Relaxed structures: P63mc MgTe(10-10) on P21/m PbTi3O7(101)

3 cells of MgTe(10-10) on 2 of PbTi3O7(101), with [0001] along [010]; the film is strained by +2.4% and −2.2% in the plane and +0.0% along its normal. The learned potential PET-MAD placed the film on the substrate, for up to three pairs of terminations. DFT then relaxed up to 6 Å on each side of the interface, with the rest of the substrate held and the rest of the film rigid, and the same atoms of each slab alone.

The interface (30 Mg, 112 O, 16 Pb, 30 Te and 48 Ti atoms), relaxed in r2SCAN+rVV10:
236
Lattice="7.6159 0 0 0 13.3567 0 0 0 53.76" pbc="T T F"
O 0.989 5.739 6.7
O 4.797 5.739 6.7
Pb 2.53 4.254 7.809
Pb 6.338 4.254 7.809
Ti 0.925 7.005 7.88
Ti 4.733 7.005 7.88
O 2.852 7.439 7.853
O 6.659 7.439 7.853
O 0.946 9.067 8.159
O 4.754 9.067 8.159
O 0.899 2.786 8.43
O 4.706 2.786 8.43
Ti 2.842 9.309 8.639
Ti 6.65 9.309 8.639
O 2.839 11.165 8.745
O 6.647 11.165 8.745
O 1.018 5.86 9.379
O 4.826 5.86 9.379
O 0.929 13.225 9.409
O 4.737 13.225 9.409
Ti 2.836 12.775 9.645
Ti 6.644 12.775 9.645
O 2.828 1.427 9.937
O 6.636 1.427 9.937
Ti 0.912 1.84 9.935
Ti 4.72 1.84 9.935
O 2.852 8.765 10.329
O 6.66 8.765 10.329
O 0.953 3.61 11.011
O 4.761 3.61 11.011
Ti 0.96 5.441 11.138
Ti 4.768 5.441 11.138
O 2.843 12.175 11.329
O 6.651 12.175 11.329
O 2.864 5.709 11.587
O 6.672 5.709 11.587
Pb 0.951 10.549 11.678
Pb 4.759 10.549 11.678
O 0.954 7.408 11.792
O 4.762 7.408 11.792
O 0.936 1.314 12.022
O 4.744 1.314 12.022
Ti 2.862 7.763 11.96
Ti 6.67 7.763 11.96
O 2.856 9.362 12.847
O 6.664 9.362 12.847
Ti 0.952 2.87 12.932
Ti 4.76 2.87 12.932
O 2.856 3.239 13.115
O 6.664 3.239 13.115
Pb 2.856 0.024 13.283
Pb 6.664 0.024 13.283
O 0.952 4.94 13.317
O 4.76 4.94 13.317
O 0.952 11.844 13.615
O 4.76 11.844 13.615
Ti 2.856 5.15 13.803
Ti 6.664 5.15 13.803
O 2.856 7.059 13.927
O 6.664 7.059 13.927
O 0.952 1.936 14.63
O 4.76 1.936 14.63
Ti 2.856 8.844 14.812
Ti 6.664 8.844 14.812
O 0.952 9.198 14.822
O 4.76 9.198 14.822
O 2.856 10.793 15.322
O 6.664 10.793 15.322
Ti 0.952 11.146 15.332
Ti 4.76 11.146 15.332
O 2.856 4.698 15.514
O 6.664 4.698 15.514
O 0.952 12.931 16.217
O 4.76 12.931 16.217
Ti 0.952 1.484 16.342
Ti 4.76 1.484 16.342
O 2.856 8.146 16.53
O 6.664 8.146 16.53
O 2.856 1.693 16.828
O 6.664 1.693 16.828
Pb 0.952 6.61 16.861
Pb 4.76 6.61 16.861
O 0.952 3.395 17.03
O 4.76 3.395 17.03
Ti 2.856 3.763 17.212
Ti 6.664 3.763 17.212
O 0.952 10.628 17.298
O 4.76 10.628 17.298
O 2.856 5.364 18.079
O 6.664 5.364 18.079
Ti 0.952 12.229 18.164
Ti 4.76 12.229 18.164
O 2.856 12.598 18.347
O 6.664 12.598 18.347
O 0.952 0.942 18.549
O 4.76 0.942 18.549
Pb 2.856 9.382 18.515
Pb 6.664 9.382 18.515
O 0.952 7.846 18.847
O 4.76 7.846 18.847
Ti 2.856 1.152 19.035
Ti 6.664 1.152 19.035
O 2.856 3.061 19.159
O 6.664 3.061 19.159
O 0.952 11.294 19.862
O 4.76 11.294 19.862
Ti 2.856 4.846 20.044
Ti 6.664 4.846 20.044
O 0.952 5.2 20.054
O 4.76 5.2 20.054
O 2.856 6.794 20.555
O 6.664 6.794 20.555
Ti 0.952 7.148 20.564
Ti 4.76 7.148 20.564
O 2.856 0.7 20.746
O 6.664 0.7 20.746
O 0.952 8.933 21.449
O 4.76 8.933 21.449
Ti 0.952 10.842 21.574
Ti 4.76 10.842 21.574
O 2.856 4.148 21.762
O 6.664 4.148 21.762
Pb 0.952 2.612 22.093
Pb 4.76 2.612 22.093
O 2.856 11.052 22.06
O 6.664 11.052 22.06
O 0.952 12.753 22.262
O 4.76 12.753 22.262
Ti 2.856 13.122 22.445
Ti 6.664 13.122 22.445
O 0.931 6.629 22.532
O 4.784 6.626 22.504
O 6.674 1.339 23.346
O 2.86 1.335 23.356
Ti 4.748 8.234 23.379
Ti 0.965 8.209 23.474
O 2.861 8.623 23.51
Pb 2.83 5.436 23.714
Pb 6.672 5.439 23.698
O 6.651 8.543 23.711
O 4.774 10.295 23.732
O 0.937 10.272 23.826
O 0.946 3.772 24.097
O 4.765 3.815 24.07
Ti 2.865 10.553 24.196
Ti 6.645 10.553 24.272
O 2.853 12.4 24.36
O 6.667 12.399 24.355
O 4.523 7.154 24.987
O 1.169 7.222 25.08
Ti 2.873 0.794 25.41
Ti 6.666 0.807 25.392
O 4.766 1.203 25.412
O 0.967 1.179 25.455
Ti 4.764 3.204 25.741
Ti 0.955 3.177 25.779
O 6.664 2.767 25.939
O 3.011 10.098 25.91
O 2.866 2.738 25.982
O 6.509 10.244 26.043
O 1.018 4.845 26.62
O 4.712 4.796 26.68
Ti 4.771 6.654 26.656
Ti 0.943 6.649 26.818
O 6.65 6.95 26.812
O 6.649 13.268 26.936
O 2.936 13.25 26.982
O 0.981 8.685 27.313
O 4.74 8.45 27.393
Ti 6.642 8.931 27.386
Ti 2.876 9.002 27.389
Pb 0.971 11.908 27.434
O 2.868 6.899 27.57
Pb 4.816 12.046 27.691
O 3.011 10.288 28.565
O 6.436 9.819 28.836
Te 0.259 2.362 29.352
Mg 2.947 6.516 29.594
Te 0.259 6.712 29.843
Mg 2.812 2.11 30.152
Mg 3.159 10.699 30.445
Te 0.644 11.652 30.452
Mg 6.869 9.213 30.698
Te 4.146 4.352 30.938
Mg 6.996 4.424 30.996
Te 4.322 13.286 30.952
Mg 7.05 0.561 31.249
Te 4.223 8.405 31.323
Te 0.32 4.488 33.637
Mg 3.149 4.531 33.624
Te 0.216 8.978 33.575
Mg 3.198 0.048 33.675
Te 0.4 0.125 33.812
Mg 2.991 8.92 33.773
Te 4.135 2.284 35.016
Mg 6.944 2.285 35.021
Te 4.135 6.736 35.016
Mg 6.944 6.738 35.021
Te 4.135 11.188 35.016
Mg 6.944 11.19 35.021
Te 0.327 2.285 37.627
Mg 3.136 2.285 37.623
Te 0.327 6.737 37.627
Mg 3.136 6.737 37.623
Te 0.327 11.189 37.627
Mg 3.136 11.19 37.623
Te 4.135 0.058 38.962
Mg 6.944 0.059 38.967
Te 4.135 4.51 38.962
Mg 6.944 4.511 38.967
Te 4.135 8.962 38.962
Mg 6.944 8.964 38.967
Te 0.327 0.059 41.573
Mg 3.136 0.059 41.569
Te 0.327 4.511 41.573
Mg 3.136 4.511 41.569
Te 0.327 8.963 41.573
Mg 3.136 8.964 41.569
Te 4.095 2.284 42.943
Mg 6.898 2.284 42.852
Te 4.095 6.736 42.943
Mg 6.898 6.736 42.852
Te 4.095 11.189 42.943
Mg 6.898 11.188 42.852
Te 0.238 2.278 45.493
Te 0.238 6.73 45.493
Te 0.238 11.182 45.493
Mg 3.128 2.273 45.627
Mg 3.128 6.726 45.627
Mg 3.128 11.178 45.627
Mg 6.389 0.051 46.186
Mg 6.389 4.504 46.186
Mg 6.389 8.956 46.186
Te 3.877 0.046 47.07
Te 3.877 4.498 47.07
Te 3.877 8.95 47.07

The strained slab of P63mc MgTe(10-10) alone (30 Mg and 30 Te atoms), relaxed in r2SCAN+rVV10:
60
Lattice="7.6159 0 0 0 13.3567 0 0 0 30.72" pbc="T T F"
Te 0.069 2.273 6.584
Te 0.069 6.725 6.584
Te 0.069 11.177 6.584
Mg 2.581 2.278 7.468
Mg 2.581 6.731 7.468
Mg 2.581 11.183 7.468
Mg 6.936 0.048 8.027
Mg 6.936 4.5 8.027
Mg 6.936 8.953 8.027
Te 4.046 0.053 8.163
Te 4.046 4.505 8.163
Te 4.046 8.957 8.163
Te 0.286 0.06 10.712
Te 0.286 4.512 10.712
Te 0.286 8.964 10.712
Mg 3.089 0.058 10.802
Mg 3.089 4.51 10.802
Mg 3.089 8.963 10.802
Te 4.136 2.285 12.082
Mg 6.945 2.287 12.086
Te 4.136 6.737 12.082
Mg 6.945 6.739 12.086
Te 4.136 11.19 12.082
Mg 6.945 11.191 12.086
Te 0.328 2.286 14.693
Mg 3.137 2.287 14.689
Te 0.328 6.738 14.693
Mg 3.137 6.739 14.689
Te 0.328 11.19 14.693
Mg 3.137 11.191 14.689
Te 4.136 0.059 16.028
Mg 6.945 0.061 16.032
Te 4.136 4.511 16.028
Mg 6.945 4.513 16.032
Te 4.136 8.963 16.028
Mg 6.945 8.965 16.032
Te 0.328 0.06 18.639
Mg 3.137 0.06 18.635
Te 0.328 4.512 18.639
Mg 3.137 4.513 18.635
Te 0.328 8.964 18.639
Mg 3.137 8.965 18.635
Mg 6.899 2.285 19.918
Mg 6.899 6.737 19.918
Mg 6.899 11.189 19.918
Te 4.096 2.286 20.009
Te 4.096 6.738 20.009
Te 4.096 11.19 20.009
Te 0.239 2.279 22.559
Te 0.239 6.731 22.559
Te 0.239 11.184 22.559
Mg 3.129 2.275 22.693
Mg 3.129 6.727 22.693
Mg 3.129 11.179 22.693
Mg 6.39 0.053 23.252
Mg 6.39 4.505 23.252
Mg 6.39 8.957 23.252
Te 3.878 0.047 24.136
Te 3.878 4.499 24.136
Te 3.878 8.951 24.136
